Relaxed structures: F-43m TiCoSb(110) on Fm-3m MgO(100)

3 cells of TiCoSb(110) on 8 of MgO(100), with [001] along [011]; the film is strained by +1.4% and −4.5% in the plane and +1.7% along its normal. The learned potential PET-MAD placed the film on the substrate, for up to three pairs of terminations. DFT then relaxed up to 6 Å on each side of the interface, with the rest of the substrate held and the rest of the film rigid, and the same atoms of each slab alone.

The interface (33 Co, 72 Mg, 72 O, 33 Sb and 33 Ti atoms), relaxed in r2SCAN+rVV10:
243
Lattice="5.9181 0 0 0 11.8363 0 0 0 53.76" pbc="T T F"
Mg 2.956 0 6.546
Mg 5.915 0 6.546
O 1.477 1.479 6.53
O 4.436 1.479 6.53
Mg 2.956 2.959 6.546
Mg 5.915 2.959 6.546
O 1.477 4.438 6.53
O 4.436 4.438 6.53
Mg 2.956 5.918 6.546
Mg 5.915 5.918 6.546
O 1.477 7.397 6.53
O 4.436 7.397 6.53
Mg 2.956 8.877 6.546
Mg 5.915 8.877 6.546
O 1.477 10.357 6.53
O 4.436 10.357 6.53
Mg 1.477 1.479 8.634
Mg 4.436 1.479 8.634
Mg 1.477 4.439 8.634
Mg 4.436 4.439 8.634
Mg 1.477 7.397 8.634
Mg 4.436 7.397 8.634
Mg 1.477 10.357 8.634
Mg 4.436 10.357 8.634
O 2.956 0 8.653
O 5.915 0 8.653
O 2.956 2.959 8.653
O 5.915 2.959 8.653
O 2.956 5.918 8.653
O 5.915 5.918 8.653
O 2.956 8.877 8.653
O 5.915 8.877 8.653
Mg 2.957 0 10.728
Mg 5.916 0 10.728
O 1.478 1.479 10.746
O 4.437 1.479 10.746
Mg 2.957 2.959 10.728
Mg 5.916 2.959 10.728
O 1.478 4.438 10.746
O 4.437 4.438 10.746
Mg 2.957 5.918 10.728
Mg 5.916 5.918 10.728
O 1.478 7.397 10.746
O 4.437 7.397 10.746
Mg 2.957 8.877 10.728
Mg 5.916 8.877 10.728
O 1.478 10.356 10.746
O 4.437 10.356 10.746
O 0 0 12.828
O 2.959 0 12.828
Mg 1.48 1.48 12.828
Mg 4.439 1.48 12.828
O 0 2.959 12.828
O 2.959 2.959 12.828
Mg 1.48 4.439 12.828
Mg 4.439 4.439 12.828
O 0 5.918 12.828
O 2.959 5.918 12.828
Mg 1.48 7.398 12.828
Mg 4.439 7.398 12.828
O 0 8.877 12.828
O 2.959 8.877 12.828
Mg 1.48 10.357 12.828
Mg 4.439 10.357 12.828
Mg 0 0 14.921
Mg 2.959 0 14.921
O 1.48 1.48 14.921
O 4.439 1.48 14.921
Mg 0 2.959 14.921
Mg 2.959 2.959 14.921
O 1.48 4.439 14.921
O 4.439 4.439 14.921
Mg 0 5.918 14.921
Mg 2.959 5.918 14.921
O 1.48 7.398 14.921
O 4.439 7.398 14.921
Mg 0 8.877 14.921
Mg 2.959 8.877 14.921
O 1.48 10.357 14.921
O 4.439 10.357 14.921
O 0 0 17.013
O 2.959 0 17.013
Mg 1.48 1.48 17.013
Mg 4.439 1.48 17.013
O 0 2.959 17.013
O 2.959 2.959 17.013
Mg 1.48 4.439 17.013
Mg 4.439 4.439 17.013
O 0 5.918 17.013
O 2.959 5.918 17.013
Mg 1.48 7.398 17.013
Mg 4.439 7.398 17.013
O 0 8.877 17.013
O 2.959 8.877 17.013
Mg 1.48 10.357 17.013
Mg 4.439 10.357 17.013
Mg 2.964 0 19.117
Mg 5.908 0 19.116
O 1.477 1.489 19.113
O 4.436 1.486 19.105
Mg 2.96 2.955 19.116
Mg 5.912 2.955 19.116
O 1.476 4.449 19.131
O 4.436 4.446 19.101
Mg 2.957 5.918 19.113
Mg 5.915 5.918 19.112
O 1.476 7.387 19.131
O 4.436 7.39 19.102
Mg 2.96 8.881 19.116
Mg 5.912 8.881 19.117
O 1.477 10.347 19.113
O 4.436 10.35 19.105
O 2.968 0 21.186
O 5.9 0 21.188
Mg 1.472 1.48 21.2
Mg 4.436 1.476 21.235
O 2.987 2.981 21.224
O 5.879 2.981 21.227
Mg 1.474 4.442 21.231
Mg 4.433 4.435 21.165
Mg 1.474 7.394 21.231
Mg 4.433 7.4 21.166
O 2.987 8.855 21.224
O 5.879 8.855 21.227
Mg 1.472 10.356 21.2
Mg 4.436 10.36 21.235
O 3.012 5.918 21.27
O 5.853 5.918 21.273
O 1.475 1.478 23.2
O 1.472 4.445 23.205
O 1.472 7.391 23.205
O 1.475 10.357 23.2
Mg 0.035 0 23.325
Mg 2.922 0 23.302
O 4.429 1.46 23.372
Mg 0.047 2.909 23.392
Mg 2.897 2.908 23.359
Mg 0.061 5.918 23.447
Mg 0.046 8.927 23.392
Mg 2.897 8.928 23.36
O 4.429 10.375 23.373
Mg 2.876 5.918 23.466
O 4.421 4.387 23.822
O 4.42 7.447 23.821
Ti 4.347 4.046 25.898
Ti 4.346 7.779 25.898
Sb 1.374 3.916 26.092
Sb 1.374 7.905 26.092
Sb 1.423 11.829 26.099
Co 3.051 1.988 26.245
Co 3.049 9.834 26.246
Ti 4.454 11.828 26.233
Co 2.986 5.911 26.32
Ti 1.622 1.972 28.211
Sb 4.543 2.03 28.214
Ti 1.609 5.91 28.218
Sb 4.556 5.911 28.233
Ti 1.622 9.85 28.211
Sb 4.543 9.791 28.215
Co 0.052 11.829 28.224
Co 0.127 3.951 28.284
Co 0.127 7.871 28.284
Co 3.099 1.961 30.315
Sb 1.574 3.939 30.333
Ti 4.563 3.942 30.33
Co 3.107 5.911 30.33
Sb 1.574 7.882 30.333
Ti 4.563 7.878 30.33
Co 3.099 9.86 30.315
Sb 1.546 11.829 30.311
Ti 4.535 11.829 30.299
Ti 1.593 1.966 32.42
Sb 4.528 1.964 32.419
Co 0.145 3.938 32.421
Ti 1.593 5.911 32.42
Sb 4.528 5.91 32.419
Co 0.145 7.883 32.421
Ti 1.593 9.857 32.42
Sb 4.528 9.855 32.419
Co 0.145 11.828 32.421
Co 3.104 1.965 34.52
Sb 1.569 3.937 34.519
Ti 4.553 3.938 34.52
Co 3.104 5.91 34.52
Sb 1.569 7.882 34.519
Ti 4.553 7.884 34.52
Co 3.104 9.856 34.52
Sb 1.569 11.828 34.519
Ti 4.553 11.829 34.52
Ti 1.593 1.966 36.619
Sb 4.528 1.964 36.618
Co 0.145 3.938 36.62
Ti 1.593 5.911 36.619
Sb 4.528 5.91 36.618
Co 0.145 7.883 36.62
Ti 1.593 9.857 36.619
Sb 4.528 9.855 36.618
Co 0.145 11.828 36.62
Co 3.104 1.965 38.719
Sb 1.569 3.937 38.718
Ti 4.553 3.938 38.718
Co 3.104 5.91 38.719
Sb 1.569 7.882 38.718
Ti 4.553 7.884 38.718
Co 3.104 9.856 38.719
Sb 1.569 11.828 38.718
Ti 4.553 11.829 38.718
Ti 1.593 1.966 40.818
Sb 4.528 1.964 40.817
Co 0.145 3.938 40.819
Ti 1.593 5.911 40.818
Sb 4.528 5.91 40.817
Co 0.145 7.883 40.819
Ti 1.593 9.857 40.818
Sb 4.528 9.855 40.817
Co 0.145 11.828 40.819
Co 3.092 1.964 42.869
Sb 1.558 3.938 42.928
Ti 4.548 3.939 42.884
Co 3.092 5.91 42.869
Sb 1.558 7.883 42.928
Ti 4.548 7.884 42.884
Co 3.092 9.855 42.869
Sb 1.558 11.829 42.928
Ti 4.548 11.829 42.884
Sb 4.516 1.966 44.947
Sb 4.516 5.912 44.947
Sb 4.516 9.857 44.947
Co 0.097 3.939 44.996
Co 0.097 7.884 44.996
Co 0.097 11.829 44.996
Ti 1.581 1.966 45.065
Ti 1.581 5.912 45.065
Ti 1.581 9.857 45.065
Co 3.022 1.965 46.902
Co 3.022 5.911 46.902
Co 3.022 9.856 46.902
Ti 4.463 3.942 46.982
Ti 4.463 7.887 46.982
Ti 4.463 11.832 46.982
Sb 1.435 3.937 47.272
Sb 1.435 7.882 47.272
Sb 1.435 11.828 47.272

The strained slab of F-43m TiCoSb(110) alone (33 Co, 33 Sb and 33 Ti atoms), relaxed in r2SCAN+rVV10:
99
Lattice="5.9181 0 0 0 11.8363 0 0 0 34.56" pbc="T T F"
Sb 1.365 3.933 6.595
Sb 1.365 7.879 6.595
Sb 1.366 11.824 6.595
Ti 4.392 3.933 6.919
Ti 4.392 7.879 6.919
Ti 4.393 11.825 6.92
Co 2.985 1.961 6.98
Co 2.985 5.906 6.981
Co 2.985 9.851 6.981
Ti 1.573 1.961 8.822
Ti 1.573 5.906 8.822
Ti 1.573 9.851 8.822
Sb 4.497 1.961 8.947
Co 0.047 3.933 8.863
Sb 4.497 5.906 8.946
Co 0.047 7.879 8.863
Sb 4.497 9.851 8.946
Co 0.047 11.824 8.863
Co 3.049 1.961 11.004
Sb 1.508 3.933 10.963
Ti 4.499 3.933 11.004
Co 3.049 5.906 11.004
Sb 1.508 7.879 10.963
Ti 4.499 7.878 11.004
Co 3.049 9.852 11.003
Sb 1.508 11.824 10.962
Ti 4.499 11.824 11.004
Ti 1.545 1.961 13.082
Sb 4.479 1.96 13.082
Co 0.096 3.933 13.083
Ti 1.545 5.907 13.082
Sb 4.479 5.905 13.082
Co 0.096 7.878 13.083
Ti 1.545 9.852 13.082
Sb 4.479 9.851 13.082
Co 0.096 11.824 13.083
Co 3.056 1.96 15.182
Sb 1.52 3.933 15.181
Ti 4.504 3.934 15.182
Co 3.056 5.906 15.182
Sb 1.52 7.878 15.181
Ti 4.504 7.879 15.182
Co 3.056 9.851 15.182
Sb 1.52 11.823 15.181
Ti 4.504 11.825 15.182
Ti 1.545 1.961 17.281
Sb 4.479 1.96 17.28
Co 0.096 3.933 17.282
Ti 1.545 5.907 17.281
Sb 4.479 5.905 17.28
Co 0.096 7.878 17.282
Ti 1.545 9.852 17.281
Sb 4.479 9.851 17.28
Co 0.096 11.824 17.282
Co 3.056 1.96 19.381
Sb 1.52 3.933 19.38
Ti 4.504 3.934 19.381
Co 3.056 5.906 19.381
Sb 1.52 7.878 19.38
Ti 4.504 7.879 19.381
Co 3.056 9.851 19.381
Sb 1.52 11.823 19.38
Ti 4.504 11.825 19.381
Ti 1.545 1.961 21.48
Sb 4.479 1.96 21.479
Co 0.096 3.933 21.481
Ti 1.545 5.907 21.48
Sb 4.479 5.905 21.479
Co 0.096 7.878 21.481
Ti 1.545 9.852 21.48
Sb 4.479 9.851 21.479
Co 0.096 11.824 21.481
Co 3.043 1.96 23.531
Ti 4.499 3.934 23.546
Co 3.043 5.905 23.531
Ti 4.499 7.879 23.546
Co 3.043 9.851 23.531
Ti 4.499 11.825 23.546
Sb 1.509 3.933 23.59
Sb 1.509 7.879 23.59
Sb 1.509 11.824 23.59
Sb 4.468 1.962 25.609
Sb 4.468 5.907 25.609
Sb 4.468 9.853 25.609
Ti 1.532 1.962 25.727
Co 0.048 3.934 25.658
Ti 1.532 5.907 25.727
Co 0.048 7.88 25.658
Ti 1.532 9.853 25.727
Co 0.048 11.825 25.658
Co 2.973 1.961 27.564
Ti 4.414 3.937 27.644
Co 2.973 5.906 27.564
Ti 4.414 7.882 27.644
Co 2.973 9.852 27.564
Ti 4.414 11.828 27.644
Sb 1.386 3.933 27.934
Sb 1.386 7.878 27.934
Sb 1.386 11.823 27.934
